Relaxed structures: R-3m Bi2Se3(0001) on P2/c ScNbO4(010)

5 cells of Bi2Se3(0001) on 3 of ScNbO4(010), with [10-10] along [10-1]; the film is strained by +2.3% and −3.5% in the plane and +0.8% along its normal. The learned potential PET-MAD placed the film on the substrate, for up to three pairs of terminations. DFT then relaxed up to 6 Å on each side of the interface, with the rest of the substrate held and the rest of the film rigid, and the same atoms of each slab alone.

The interface (30 Bi, 24 Nb, 96 O, 24 Sc and 45 Se atoms), relaxed in r2SCAN+rVV10:
219
Lattice="4.9193 5.0879 0 -9.5337 5.0879 0 0 0 64" pbc="T T F"
O -1.204 2.811 6.83
O -8.291 4.837 6.829
O -3.474 4.837 6.829
O 1.344 4.837 6.829
O -5.92 7.899 6.83
O -1.102 7.899 6.83
Sc 0.02 1.281 7.483
Sc -4.696 6.369 7.483
Sc 0.121 6.369 7.483
Nb -7.158 3.823 7.891
Nb -2.34 3.823 7.891
Nb 2.477 3.823 7.891
O -3.456 2.305 8.47
O 1.362 2.305 8.47
O -6.038 5.342 8.466
O -1.22 5.342 8.466
O 3.597 5.342 8.466
O -3.354 7.393 8.47
O -1.276 2.808 9.603
O -8.213 4.832 9.603
O -3.395 4.832 9.603
O 1.423 4.832 9.603
O -5.992 7.896 9.603
O -1.174 7.896 9.603
Nb -2.382 1.275 10.11
Nb -7.098 6.363 10.11
Nb -2.28 6.363 10.11
Sc -4.74 3.816 10.798
Sc 0.078 3.816 10.798
Sc -4.638 8.904 10.798
O -3.635 2.088 11.239
O 1.183 2.088 11.239
O -5.851 5.544 11.239
O -1.033 5.544 11.239
O 3.785 5.544 11.239
O -3.534 7.176 11.239
O -1.079 3.017 12.491
O -8.404 4.615 12.491
O -3.586 4.614 12.491
O 1.231 4.614 12.491
O -5.795 8.105 12.491
O -0.977 8.105 12.491
Sc 0.025 1.272 12.886
Sc -4.691 6.36 12.886
Sc 0.127 6.36 12.886
Nb -7.15 3.816 13.642
Nb -2.333 3.816 13.642
Nb 2.485 3.816 13.642
O -3.419 2.231 14.089
O 1.399 2.231 14.089
O -6.064 5.401 14.089
O -1.246 5.401 14.089
O 3.571 5.401 14.089
O -3.317 7.319 14.089
O -1.297 2.857 15.281
O -8.186 4.775 15.281
O -3.368 4.775 15.281
O 1.45 4.775 15.281
O -6.013 7.944 15.281
O -1.195 7.944 15.281
Nb -2.383 1.272 15.728
Nb -7.099 6.36 15.728
Nb -2.282 6.36 15.728
Sc -4.741 3.816 16.484
Sc 0.076 3.816 16.484
Sc -4.64 8.904 16.484
O -3.637 2.071 16.878
O 1.181 2.071 16.878
O -5.846 5.561 16.878
O -1.028 5.561 16.878
O 3.79 5.561 16.878
O -3.536 7.158 16.878
O -1.079 3.017 18.164
O -8.404 4.615 18.164
O -3.586 4.614 18.164
O 1.231 4.614 18.164
O -5.795 8.105 18.164
O -0.977 8.105 18.164
Sc 0.025 1.272 18.559
Sc -4.691 6.36 18.559
Sc 0.127 6.36 18.559
Nb -7.15 3.816 19.315
Nb -2.333 3.816 19.315
Nb 2.485 3.816 19.315
O -3.419 2.231 19.762
O 1.399 2.231 19.762
O -6.064 5.401 19.762
O -1.246 5.401 19.762
O 3.571 5.401 19.762
O -3.317 7.319 19.762
O -1.297 2.857 20.953
O -8.186 4.775 20.953
O -3.368 4.775 20.953
O 1.45 4.775 20.953
O -6.013 7.944 20.953
O -1.195 7.944 20.953
Nb -2.383 1.272 21.4
Nb -7.099 6.36 21.4
Nb -2.282 6.36 21.4
Sc -4.741 3.816 22.156
Sc 0.076 3.816 22.156
Sc -4.64 8.904 22.156
O -3.637 2.071 22.551
O 1.181 2.071 22.551
O -5.846 5.561 22.551
O -1.028 5.561 22.551
O 3.79 5.561 22.551
O -3.536 7.158 22.551
O -1.078 3.006 23.803
O -8.405 4.626 23.826
O -3.585 4.626 23.803
O 1.233 4.621 23.821
O -5.792 8.092 23.821
O -0.977 8.098 23.825
Sc 0.023 1.277 24.239
Sc -4.687 6.356 24.24
Sc 0.13 6.36 24.235
Nb -2.331 3.817 24.938
Nb 2.49 3.814 24.955
Nb -2.234 8.903 24.959
O -3.427 2.262 25.417
O 1.395 2.255 25.429
O -6.056 5.374 25.431
O -1.231 5.369 25.417
O 3.573 5.377 25.421
O -3.315 7.341 25.425
O -1.25 2.807 26.561
O -8.217 4.794 26.621
O -3.403 4.821 26.56
O 1.411 4.811 26.612
O -5.974 7.918 26.605
O -1.151 7.909 26.618
Nb -2.382 1.27 27.118
Nb -7.095 6.356 27.124
Nb -2.27 6.358 27.119
Sc -4.719 3.85 27.627
Sc 0.068 3.784 27.625
Sc -4.641 8.891 27.675
O 1.288 2.231 28.203
O -3.493 2.294 28.19
O -1.16 5.338 28.194
O -5.931 5.412 28.204
O 3.684 5.394 28.203
O -3.426 7.306 28.208
Se -0.77 2.26 30.64
Se -7.525 4.187 30.611
Se -3.624 5.113 30.601
Se -6.392 8.283 30.601
Se 0.287 6.215 30.698
Bi -5.869 5.921 32.108
Bi -3.026 2.866 32.203
Bi 0.839 3.898 32.243
Bi 4.717 4.902 32.193
Bi -1.996 6.92 32.181
Se 1.431 1.563 34.142
Se -5.328 3.592 34.106
Se -1.399 4.646 34.125
Se -4.262 7.694 34.098
Se 2.481 5.642 34.18
Bi -0.853 2.326 36.075
Bi 3.022 3.344 36.075
Bi -7.557 4.361 36.075
Bi -3.682 5.379 36.075
Bi 0.192 6.397 36.075
Se -3.102 3.028 37.647
Se 0.772 4.046 37.647
Se 4.647 5.063 37.647
Se -5.932 6.081 37.647
Se -2.057 7.098 37.647
Se 1.416 1.589 40.419
Se -5.288 3.624 40.419
Se -1.414 4.641 40.419
Se 2.461 5.659 40.419
Se -4.244 7.694 40.419
Bi -0.831 2.293 41.99
Bi 3.043 3.311 41.99
Bi -7.535 4.329 41.99
Bi -3.661 5.346 41.99
Bi 0.214 6.364 41.99
Se -3.078 2.988 43.938
Se 0.797 4.005 43.938
Se 4.671 5.023 43.938
Se -5.907 6.04 43.938
Se -2.033 7.058 43.938
Bi 1.382 1.648 45.89
Bi -5.322 3.683 45.89
Bi -1.448 4.701 45.89
Bi 2.427 5.718 45.89
Bi -4.277 7.753 45.89
Se -0.868 2.35 47.462
Se 3.007 3.367 47.462
Se -7.572 4.385 47.462
Se -3.697 5.402 47.462
Se 0.177 6.42 47.462
Se -3.054 2.946 50.234
Se 0.821 3.963 50.234
Se 4.695 4.981 50.234
Se -5.883 5.998 50.234
Se -2.009 7.016 50.234
Bi 1.404 1.615 51.804
Bi -5.301 3.65 51.804
Bi -1.426 4.668 51.804
Bi 2.448 5.685 51.804
Bi -4.256 7.72 51.804
Se -0.858 2.35 53.729
Se 3.016 3.367 53.729
Se -7.562 4.385 53.729
Se -3.688 5.402 53.729
Se 0.187 6.42 53.729
Bi -3.122 3.083 55.676
Bi 0.753 4.1 55.676
Bi 4.627 5.118 55.676
Bi -5.951 6.135 55.676
Bi -2.077 7.153 55.676
Se 1.332 1.755 57.229
Se -5.372 3.79 57.229
Se -1.498 4.808 57.229
Se 2.377 5.825 57.229
Se -4.327 7.861 57.229

The strained slab of R-3m Bi2Se3(0001) alone (30 Bi and 45 Se atoms), relaxed in r2SCAN+rVV10:
75
Lattice="4.9193 5.0879 0 -9.5337 5.0879 0 0 0 40.32" pbc="T T F"
Se -0.768 2.169 6.869
Se -7.478 4.203 6.872
Se -3.599 5.22 6.87
Se 0.276 6.242 6.87
Se -6.431 8.274 6.87
Bi -3.021 2.876 8.423
Bi 0.851 3.896 8.421
Bi 4.723 4.913 8.422
Bi -5.853 5.93 8.421
Bi -1.98 6.947 8.421
Se 1.416 1.569 10.367
Se -5.286 3.603 10.368
Se -1.413 4.621 10.366
Se 2.461 5.64 10.369
Se -4.243 7.676 10.367
Bi -0.851 2.306 12.297
Bi 3.024 3.324 12.297
Bi -7.555 4.341 12.297
Bi -3.681 5.359 12.297
Bi 0.194 6.377 12.297
Se -3.1 3.008 13.869
Se 0.774 4.026 13.869
Se 4.649 5.043 13.869
Se -5.93 6.061 13.869
Se -2.055 7.078 13.869
Se 1.417 1.569 16.641
Se -5.287 3.604 16.641
Se -1.412 4.621 16.641
Se 2.462 5.639 16.641
Se -4.242 7.674 16.641
Bi -0.829 2.273 18.212
Bi 3.045 3.291 18.212
Bi -7.533 4.308 18.212
Bi -3.659 5.326 18.212
Bi 0.216 6.343 18.212
Se -3.076 2.968 20.16
Se 0.799 3.985 20.16
Se 4.673 5.003 20.16
Se -5.906 6.02 20.16
Se -2.031 7.038 20.16
Bi 1.384 1.628 22.111
Bi -5.32 3.663 22.111
Bi -1.446 4.681 22.111
Bi 2.429 5.698 22.111
Bi -4.276 7.733 22.111
Se -0.866 2.33 23.683
Se 3.009 3.347 23.683
Se -7.57 4.365 23.683
Se -3.695 5.382 23.683
Se 0.179 6.4 23.683
Se -3.052 2.925 26.456
Se 0.823 3.943 26.456
Se 4.697 4.96 26.456
Se -5.882 5.978 26.456
Se -2.007 6.996 26.456
Bi 1.405 1.595 28.026
Bi -5.299 3.63 28.026
Bi -1.424 4.647 28.026
Bi 2.45 5.665 28.026
Bi -4.254 7.7 28.026
Se -0.856 2.329 29.951
Se 3.018 3.347 29.951
Se -7.56 4.365 29.951
Se -3.686 5.382 29.951
Se 0.188 6.4 29.951
Bi -3.12 3.063 31.897
Bi 0.755 4.08 31.897
Bi 4.629 5.098 31.897
Bi -5.95 6.115 31.897
Bi -2.075 7.133 31.897
Se 1.334 1.735 33.451
Se -5.37 3.77 33.451
Se -1.496 4.788 33.451
Se 2.379 5.805 33.451
Se -4.325 7.84 33.451
